Relaxed structures from a DFT study of these cases:
- cleavage on the (310) plane of NiAl (Pm-3m)
- the (310) surface of NiAl (Pm-3m); cut between atomic planes 0.90 Å apart, with Ni and Al outermost on both sides

They can include metastable forms, forms that only their symmetry keeps from distorting, and reference structures, such as a clean host or a free molecule. Many lattices were held, and may come from another functional. Learned potentials proposed many of the starting structures, and made any amorphous part.

A slab (17 Al and 17 Ni atoms), relaxed in r2SCAN with the first 8 atoms held:
34
Lattice="2.8604 0 0 0 9.0455 0 0 0 27.9" pbc="T T F"
Ni 0 3.618 12.582
Al 1.43 8.141 12.582
Al 1.43 1.809 13.486
Ni 0 6.332 13.486
Ni 0 0 14.391
Al 1.43 4.523 14.391
Ni 0 2.714 15.295
Al 1.43 7.236 15.295
Ni 0 2.742 6.439
Al 1.43 0.912 7.105
Ni 0 5.399 7.251
Al 1.43 3.66 8.072
Ni 0 8.188 8.071
Al 1.43 6.363 8.9
Ni 0 1.803 9.014
Al 1.43 9.029 9.846
Ni 0 4.525 9.921
Al 1.43 2.711 10.781
Ni 0 7.223 10.781
Ni 0 0.892 11.676
Al 1.43 5.432 11.684
Al 1.43 0.918 16.202
Ni 0 5.425 16.192
Al 1.43 3.626 17.135
Ni 0 8.133 17.061
Ni 0 1.819 18.015
Al 1.43 6.313 18.006
Al 1.43 9.022 18.859
Ni 0 4.483 19.011
Ni 0 7.214 19.844
Al 1.43 2.672 19.916
Ni 0 0.842 20.597
Al 1.43 5.47 20.68
Al 1.43 8.254 21.546

A slab (17 Al and 17 Ni atoms), relaxed in r2SCAN with the first 10 atoms held:
34
Lattice="2.8604 0 0 0 9.0455 0 0 0 27" pbc="T T F"
Ni 0 0.905 11.677
Al 1.43 5.427 11.677
Ni 0 3.618 12.582
Al 1.43 8.141 12.582
Al 1.43 1.809 13.486
Ni 0 6.332 13.486
Ni 0 0 14.391
Al 1.43 4.523 14.391
Ni 0 2.714 15.295
Al 1.43 7.237 15.295
Al 1.43 4.416 5.512
Ni 0 2.706 6.388
Al 1.43 0.851 7.075
Ni 0 5.424 7.177
Al 1.43 3.627 8.109
Ni 0 8.162 8.073
Al 1.43 6.36 8.916
Ni 0 1.78 8.965
Al 1.43 9.031 9.844
Ni 0 4.54 9.885
Al 1.43 2.711 10.77
Ni 0 7.237 10.771
Al 1.43 0.907 16.202
Ni 0 5.427 16.201
Al 1.43 3.633 17.128
Ni 0 8.124 17.087
Ni 0 1.838 18.008
Al 1.43 6.304 18.056
Ni 0 4.502 18.899
Al 1.43 9.037 18.863
Ni 0 7.24 19.796
Al 1.43 2.768 19.897
Ni 0 0.913 20.584
Al 1.43 8.248 21.46

A slab (17 Al and 17 Ni atoms), relaxed in r2SCAN with the first 10 atoms held:
34
Lattice="2.8604 0 0 0 9.0455 0 0 0 27" pbc="T T F"
Ni 0 0.905 11.677
Al 1.43 5.427 11.677
Ni 0 3.618 12.582
Al 1.43 8.141 12.582
Al 1.43 1.809 13.486
Ni 0 6.332 13.486
Ni 0 0 14.391
Al 1.43 4.523 14.391
Ni 0 2.714 15.295
Al 1.43 7.236 15.295
Al 1.457 7.123 6.307
Ni 0.029 2.843 6.396
Al 1.456 1.009 7.037
Ni 0.028 5.425 7.189
Ni 0.028 8.224 7.939
Al 1.455 3.644 8.089
Ni 0.023 1.788 8.996
Al 1.451 6.363 8.956
Al 1.446 9.035 9.834
Ni 0.019 4.544 9.884
Al 1.441 2.717 10.771
Ni 0.013 7.24 10.788
Al 1.42 0.903 16.202
Ni 2.847 5.42 16.188
Al 1.415 3.626 17.141
Ni 2.842 8.112 17.078
Ni 2.838 1.827 17.984
Al 1.411 6.3 18.021
Al 1.407 9.01 18.873
Ni 2.836 4.445 19.034
Ni 2.834 7.234 19.796
Al 1.406 2.607 19.935
Ni 2.833 0.761 20.559
Al 1.405 5.535 20.673
